Relaxed structures: GaSb/InAs0.5625P0.1875Sb0.25 on InAs(001)

Each layer is strained to the substrate's lattice, and an alloy is one quasirandom cell.

Bulk InAs0.5625P0.1875Sb0.25, strained in its (001) plane (9 As, 16 In, 3 P and 4 Sb atoms), relaxed in r2SCAN+rVV10:
32
Lattice="8.6069 0 0 0 8.6069 0 0 0 12.4668" pbc="T T T"
In 0.103 0.007 0.728
In 4.198 0.139 0.764
In 4.283 4.176 0.843
In 0.025 4.286 0.81
As 2.145 0.031 2.366
Sb 6.459 0.02 2.356
As 2.15 4.273 2.367
As 6.458 4.264 2.369
In 2.161 6.454 3.838
In 2.176 2.154 3.911
In 6.412 2.218 4.041
In 6.445 6.369 3.972
As 0.044 2.155 5.434
P 4.242 2.156 5.442
As 0.053 6.453 5.437
As 4.248 6.452 5.443
In 4.175 0.045 6.939
In 0.101 4.285 6.943
In 4.196 4.261 6.916
In 0.127 0.023 6.965
P 2.153 0.041 8.535
Sb 6.453 0.038 8.547
As 2.153 4.273 8.547
Sb 6.45 4.267 8.546
In 2.095 6.495 9.958
In 2.184 2.126 10.098
In 6.561 6.457 10.213
In 6.401 2.151 10.336
As 0.055 2.164 11.695
P 4.23 2.172 11.702
As 0.097 6.436 11.702
Sb 4.249 6.444 11.705

A superlattice of the two layers (15 As, 24 Ga, 24 In, 4 P and 29 Sb atoms), relaxed in r2SCAN:
96
Lattice="8.6069 0 0 0 8.6069 0 0 0 37.0953" pbc="T T T"
Ga 4.309 0.06 0.7
Ga 4.283 4.244 0.741
Ga 8.6 8.596 0.75
Ga 0.016 4.317 0.784
Sb 2.164 0.004 2.257
Sb 6.442 0.005 2.268
Sb 2.161 4.299 2.307
Sb 6.443 4.3 2.274
Ga 2.15 2.139 3.816
Ga 6.455 2.152 3.807
Ga 2.17 6.468 3.806
Ga 6.435 6.456 3.796
Sb 4.305 2.148 5.346
Sb 8.604 2.147 5.345
Sb 8.604 6.46 5.321
Sb 4.305 6.459 5.357
Ga 4.304 0.003 6.886
Ga 0 4.309 6.869
Ga 4.302 4.301 6.883
Ga 8.605 8.601 6.874
Sb 2.148 0 8.411
Sb 6.457 0 8.41
Sb 2.148 4.304 8.413
Sb 6.458 4.304 8.413
Ga 6.457 2.147 9.946
Ga 2.148 2.15 9.949
Ga 2.151 6.458 9.948
Ga 6.454 6.46 9.945
Sb 4.305 2.145 11.48
Sb 8.604 2.145 11.484
Sb 4.305 6.461 11.481
Sb 8.604 6.463 11.478
Ga 4.313 4.303 13.004
Ga 8.595 4.306 13
Ga 0.003 8.605 13.03
Ga 4.299 8.606 13.032
Sb 2.148 4.304 14.51
Sb 6.456 4.304 14.551
Sb 2.149 8.604 14.575
Sb 6.456 8.606 14.562
Ga 2.148 2.184 16.074
Ga 6.454 2.154 16.095
Ga 2.144 6.42 16.081
Ga 6.462 6.452 16.1
Sb 0.007 2.184 17.608
Sb 4.292 2.185 17.605
Sb 0.008 6.421 17.628
Sb 4.295 6.421 17.597
In 0.089 0.01 19.324
In 4.214 8.602 19.299
In 4.329 4.309 19.419
In 8.58 4.29 19.445
As 2.164 0.005 20.92
Sb 6.444 0 20.946
As 2.163 4.3 20.921
As 6.442 4.296 21.015
In 2.147 6.452 22.443
In 2.206 2.156 22.455
In 6.388 2.207 22.626
In 6.456 6.391 22.616
As 0.056 2.152 23.981
P 4.234 2.153 24.042
As 4.237 6.456 24.049
As 0.061 6.456 24.064
In 4.172 0.046 25.547
In 0.101 4.263 25.535
In 4.197 4.26 25.519
In 0.129 0.044 25.561
P 2.15 0.045 27.137
As 2.149 4.267 27.146
Sb 6.455 0.041 27.154
Sb 6.453 4.261 27.155
In 2.097 6.495 28.554
In 2.184 2.124 28.702
In 6.571 6.457 28.825
In 6.398 2.148 28.957
As 0.064 2.158 30.305
P 4.22 2.167 30.314
As 0.112 6.438 30.313
Sb 4.246 6.449 30.313
In 0.12 0.006 31.816
In 4.181 0.139 31.857
In 4.261 4.175 31.918
In 0.047 4.282 31.883
Sb 6.461 0.025 33.423
As 6.461 4.256 33.398
As 2.143 0.037 33.492
As 2.148 4.266 33.482
In 6.438 6.349 34.996
In 2.168 6.449 34.965
In 2.17 2.158 35.059
In 6.433 2.236 35.089
P 4.296 2.174 36.54
As 0.006 6.435 36.515
As 4.296 6.433 36.541
As 0.005 2.172 36.583
